Relaxed structures: R-3m RbTmO2(10-11) on Cmc21 Bi2SiO5(110)

4 cells of RbTmO2(10-11) on 2 of Bi2SiO5(110), with [2-31-1] along [1-10]; the film is strained by −0.9% and −3.0% in the plane and +0.4% along its normal. The learned potential PET-MAD placed the film on the substrate, for up to three pairs of terminations. DFT then relaxed up to 6 Å on each side of the interface, with the rest of the substrate held and the rest of the film rigid, and the same atoms of each slab alone.

The interface (32 Bi, 136 O, 28 Rb, 16 Si and 28 Tm atoms), relaxed in r2SCAN+rVV10:
240
Lattice="0 8.0458 0 -10.6202 0 0 0 0 57.6" pbc="T T F"
Bi -5.774 4.346 7.114
Bi -0.464 4.346 7.114
O -7.3 5.763 7.603
O -1.99 5.763 7.603
O -6.92 2.759 7.705
O -1.61 2.759 7.705
O -7.418 0.245 8.735
O -2.108 0.245 8.735
O -9.961 3.653 8.72
O -4.651 3.653 8.72
Bi -5.577 1.538 8.907
Bi -0.267 1.538 8.907
Si -7.567 6.719 8.881
Si -2.257 6.719 8.881
O -9.105 6.429 9.445
O -3.795 6.429 9.445
O -6.476 6.163 10.005
O -1.166 6.163 10.005
Bi -8.179 3.776 10.228
Bi -2.869 3.776 10.228
Si -10.267 6.205 10.62
Si -4.957 6.205 10.62
O -6.519 2.148 10.717
O -1.209 2.148 10.717
O -9.191 2.044 10.908
O -3.881 2.044 10.908
O -9.915 4.795 11.298
O -4.605 4.795 11.298
O -10.2 7.441 11.641
O -4.89 7.441 11.641
Bi -7.974 0.336 11.789
Bi -2.664 0.336 11.789
Bi -5.318 2.786 12.466
Bi -0.008 2.786 12.466
O -7.573 3.943 12.536
O -2.263 3.943 12.536
O -6.515 1.097 13.349
O -1.204 1.097 13.349
O -9.17 1.062 13.447
O -3.86 1.062 13.447
O -7.573 6.556 13.48
O -2.263 6.556 13.48
Si -7.682 4.976 13.764
Si -2.372 4.976 13.764
Bi -10.599 7.507 14.1
Bi -5.289 7.507 14.1
O -9.098 4.688 14.563
O -3.788 4.688 14.563
O -6.443 4.599 14.807
O -1.133 4.599 14.807
Bi -7.944 1.78 15.27
Bi -2.634 1.78 15.27
Si -10.337 4.311 15.606
Si -5.027 4.311 15.606
O -6.515 0.179 15.924
O -1.204 0.179 15.924
O -10.228 2.731 15.89
O -4.918 2.731 15.89
O -9.17 0.144 16.022
O -3.86 0.144 16.022
O -10.228 5.344 16.834
O -4.918 5.344 16.834
Bi -7.944 6.473 16.965
Bi -2.634 6.473 16.965
Bi -10.599 0.957 17.547
Bi -5.289 0.957 17.547
O -7.573 2.085 17.678
O -2.263 2.085 17.678
O -6.515 7.285 18.49
O -1.204 7.285 18.49
O -7.573 4.699 18.622
O -2.263 4.699 18.622
O -9.17 7.25 18.588
O -3.86 7.25 18.588
Si -7.682 3.119 18.906
Si -2.372 3.119 18.906
Bi -10.599 5.65 19.242
Bi -5.289 5.65 19.242
O -9.098 2.83 19.705
O -3.788 2.83 19.705
O -6.443 2.742 19.949
O -1.133 2.742 19.949
Bi -7.944 7.968 20.412
Bi -2.634 7.968 20.412
Si -10.337 2.453 20.748
Si -5.027 2.453 20.748
O -10.228 0.874 21.032
O -4.918 0.874 21.032
O -6.515 6.368 21.065
O -1.204 6.368 21.065
O -9.17 6.332 21.163
O -3.86 6.332 21.163
O -10.176 3.481 21.974
O -4.902 3.502 21.962
Bi -2.757 4.556 22.005
Bi -7.967 4.631 22.112
Bi -10.59 7.139 22.663
Bi -5.309 7.102 22.736
O -2.3 8.013 22.94
O -7.532 0.091 22.956
O -2.074 2.652 23.218
O -1.161 5.403 23.508
O -7.348 2.699 23.614
O -6.525 5.42 23.62
O -3.832 5.355 23.735
O -9.169 5.299 23.812
Si -2.336 1.243 23.928
Si -7.553 1.175 24.148
Bi -0.196 3.652 24.362
Bi -5.605 3.719 24.517
O -3.724 1.22 24.786
O -8.984 1.073 24.94
O -1.037 1.088 24.957
O -6.31 0.906 25.217
Bi -2.458 6.085 25.16
O -1.971 4.115 25.689
Bi -8.255 5.875 25.682
Si -10.308 0.656 25.837
Si -4.818 0.644 25.93
O -6.951 4.214 26.088
O -10.404 7.132 26.068
O -4.547 7.127 26.138
O -9.682 4.492 26.484
O -10.315 1.621 27.137
O -4.622 1.661 27.193
Bi -2.456 2.421 27.362
Bi -8.919 3.17 27.881
Rb -5.282 5.128 28.056
O -2.771 4.14 28.421
Rb -1.986 6.846 28.395
O -2.402 1.465 29.399
O -10.36 3.549 29.363
O -7.856 5.436 29.356
O -5.036 7.347 29.675
Tm -4.466 1.255 30.265
Tm -1.888 3.459 30.303
Tm -7.049 7.295 30.348
Tm -9.724 5.414 30.416
O -6.551 1.289 31.031
O -3.904 3.289 31.123
O -1.214 5.413 31.069
O -9.183 7.374 31.115
Rb -6.535 3.987 31.43
Rb -9.214 1.999 31.471
Rb -1.242 0.076 31.558
Rb -3.899 6.009 31.645
O -3.972 0.701 32.321
O -1.309 2.756 32.36
O -9.264 4.734 32.361
O -6.632 6.721 32.364
Tm -6.049 0.709 33.178
Tm -3.399 2.699 33.179
Tm -0.753 4.722 33.21
Tm -8.706 6.753 33.22
O -8.125 0.687 33.998
O -5.483 2.681 33.994
O -2.815 4.699 34.012
O -0.166 6.719 34.009
Rb -0.206 1.409 34.639
Rb -8.171 3.42 34.639
Rb -5.516 5.431 34.639
Rb -2.861 7.443 34.639
O -5.541 0.012 35.28
O -2.886 2.024 35.28
O -0.231 4.035 35.28
O -8.196 6.047 35.28
Tm -7.643 0.069 36.1
Tm -4.988 2.08 36.1
Tm -2.333 4.092 36.1
Tm -10.298 6.103 36.1
O -9.743 0.124 36.92
O -7.088 2.136 36.92
O -4.433 4.147 36.92
O -1.778 6.159 36.92
Rb -1.804 0.744 37.563
Rb -9.769 2.755 37.563
Rb -7.114 4.767 37.563
Rb -4.459 6.778 37.563
O -4.484 1.359 38.204
O -1.828 3.371 38.204
O -9.794 5.382 38.204
O -7.138 7.394 38.204
Tm -6.586 1.415 39.024
Tm -3.93 3.427 39.024
Tm -1.276 5.438 39.024
Tm -9.241 7.45 39.024
O -8.685 1.471 39.844
O -6.03 3.482 39.844
O -3.375 5.494 39.844
O -0.72 7.505 39.844
Rb -3.401 0.079 40.487
Rb -0.747 2.091 40.487
Rb -8.712 4.102 40.487
Rb -6.057 6.113 40.487
O -6.081 0.694 41.128
O -3.426 2.706 41.128
O -0.771 4.717 41.128
O -8.736 6.729 41.128
Tm -8.183 0.751 41.948
Tm -5.528 2.762 41.948
Tm -2.873 4.774 41.948
Tm -0.218 6.785 41.948
O -10.283 0.806 42.768
O -7.628 2.818 42.768
O -4.973 4.829 42.768
O -2.318 6.841 42.768
Rb -2.344 1.426 43.411
Rb -10.309 3.437 43.411
Rb -7.654 5.449 43.411
Rb -4.999 7.46 43.411
O -7.681 0.123 44.099
O -5.022 2.131 44.091
O -2.371 4.146 44.099
O -10.332 6.154 44.091
Tm -9.781 0.118 44.931
Tm -7.11 2.135 44.935
Tm -4.471 4.141 44.931
Tm -1.8 6.158 44.935
O -1.29 0.171 45.779
O -9.232 2.168 45.76
O -6.6 4.194 45.779
O -3.922 6.191 45.76
Rb -3.982 0.858 46.701
Rb -1.339 2.865 46.653
Rb -9.293 4.881 46.701
Rb -6.649 6.888 46.653
O -6.609 1.53 47.094
O -4.014 3.521 47.078
O -1.298 5.553 47.094
O -9.324 7.544 47.078
Tm -8.759 1.542 47.817
Tm -3.449 5.565 47.817
Tm -6.164 3.642 47.882
Tm -0.854 7.665 47.882
O -0.099 1.478 48.763
O -8.123 3.376 48.821
O -5.409 5.501 48.763
O -2.813 7.399 48.821
Rb -10.277 3.535 50.35
Rb -4.967 7.558 50.35

The strained slab of R-3m RbTmO2(10-11) alone (56 O, 28 Rb and 28 Tm atoms), relaxed in r2SCAN+rVV10:
112
Lattice="0 8.0458 0 -10.6202 0 0 0 0 35.84" pbc="T T F"
Rb -5.561 5.348 6.919
Rb -0.198 1.254 7.001
O -7.76 5.585 8.337
O -2.436 1.543 8.358
O -10.473 3.466 8.386
O -5.174 7.5 8.372
Tm -4.397 1.284 9.235
Tm -9.711 5.308 9.233
Tm -1.801 3.38 9.299
Tm -7.116 7.411 9.299
O -6.534 1.382 10.002
O -3.937 3.377 9.969
O -1.222 5.403 9.999
O -9.252 7.405 9.97
Rb -1.258 0.025 10.417
Rb -9.207 2.056 10.434
Rb -6.566 4.051 10.387
Rb -3.898 6.076 10.409
O -3.971 0.743 11.266
O -1.338 2.766 11.288
O -9.279 4.768 11.264
O -6.649 6.789 11.283
Tm -6.078 0.765 12.103
Tm -3.439 2.772 12.101
Tm -0.768 4.788 12.103
Tm -8.747 6.794 12.102
O -8.156 0.731 12.907
O -5.503 2.745 12.913
O -2.846 4.755 12.906
O -0.192 6.767 12.914
Rb -0.236 1.465 13.552
Rb -8.201 3.477 13.552
Rb -5.546 5.488 13.552
Rb -2.891 7.5 13.552
O -5.57 0.069 14.193
O -2.915 2.081 14.193
O -0.26 4.092 14.193
O -8.225 6.104 14.193
Tm -7.672 0.126 15.013
Tm -5.017 2.137 15.013
Tm -2.362 4.148 15.013
Tm -10.327 6.16 15.013
O -9.772 0.181 15.834
O -7.117 2.193 15.834
O -4.462 4.204 15.834
O -1.807 6.215 15.834
Rb -1.833 0.8 16.476
Rb -9.798 2.812 16.476
Rb -7.143 4.823 16.476
Rb -4.488 6.835 16.476
O -4.513 1.416 17.117
O -1.858 3.427 17.117
O -9.823 5.439 17.117
O -7.168 7.45 17.117
Tm -6.615 1.472 17.937
Tm -3.96 3.484 17.937
Tm -1.305 5.495 17.937
Tm -9.27 7.506 17.937
O -8.715 1.528 18.758
O -6.059 3.539 18.758
O -3.404 5.551 18.758
O -0.749 7.562 18.758
Rb -3.431 0.136 19.4
Rb -0.776 2.147 19.4
Rb -8.741 4.159 19.4
Rb -6.086 6.17 19.4
O -6.11 0.751 20.041
O -3.455 2.763 20.041
O -0.8 4.774 20.041
O -8.765 6.785 20.041
Tm -8.212 0.807 20.861
Tm -5.557 2.819 20.861
Tm -2.902 4.83 20.861
Tm -0.247 6.842 20.861
O -10.312 0.863 21.682
O -7.657 2.875 21.682
O -5.002 4.886 21.682
O -2.347 6.897 21.682
Rb -2.373 1.482 22.325
Rb -10.338 3.494 22.325
Rb -7.683 5.505 22.325
Rb -5.028 7.517 22.325
O -7.71 0.179 23.013
O -5.052 2.188 23.004
O -2.4 4.202 23.013
O -10.362 6.21 23.004
Tm -9.81 0.175 23.845
Tm -7.139 2.192 23.849
Tm -4.5 4.198 23.845
Tm -1.829 6.215 23.849
O -1.319 0.228 24.693
O -9.261 2.225 24.674
O -6.63 4.251 24.693
O -3.951 6.248 24.674
Rb -4.012 0.915 25.615
Rb -1.369 2.922 25.567
Rb -9.322 4.938 25.615
Rb -6.679 6.945 25.567
O -6.638 1.587 26.007
O -4.043 3.578 25.991
O -1.328 5.609 26.007
O -9.353 7.601 25.991
Tm -8.789 1.599 26.73
Tm -3.478 5.622 26.73
Tm -6.193 3.699 26.796
Tm -0.883 7.722 26.796
O -0.129 1.535 27.676
O -8.153 3.433 27.735
O -5.439 5.558 27.676
O -2.842 7.456 27.735
Rb -10.307 3.592 29.264
Rb -4.997 7.615 29.264
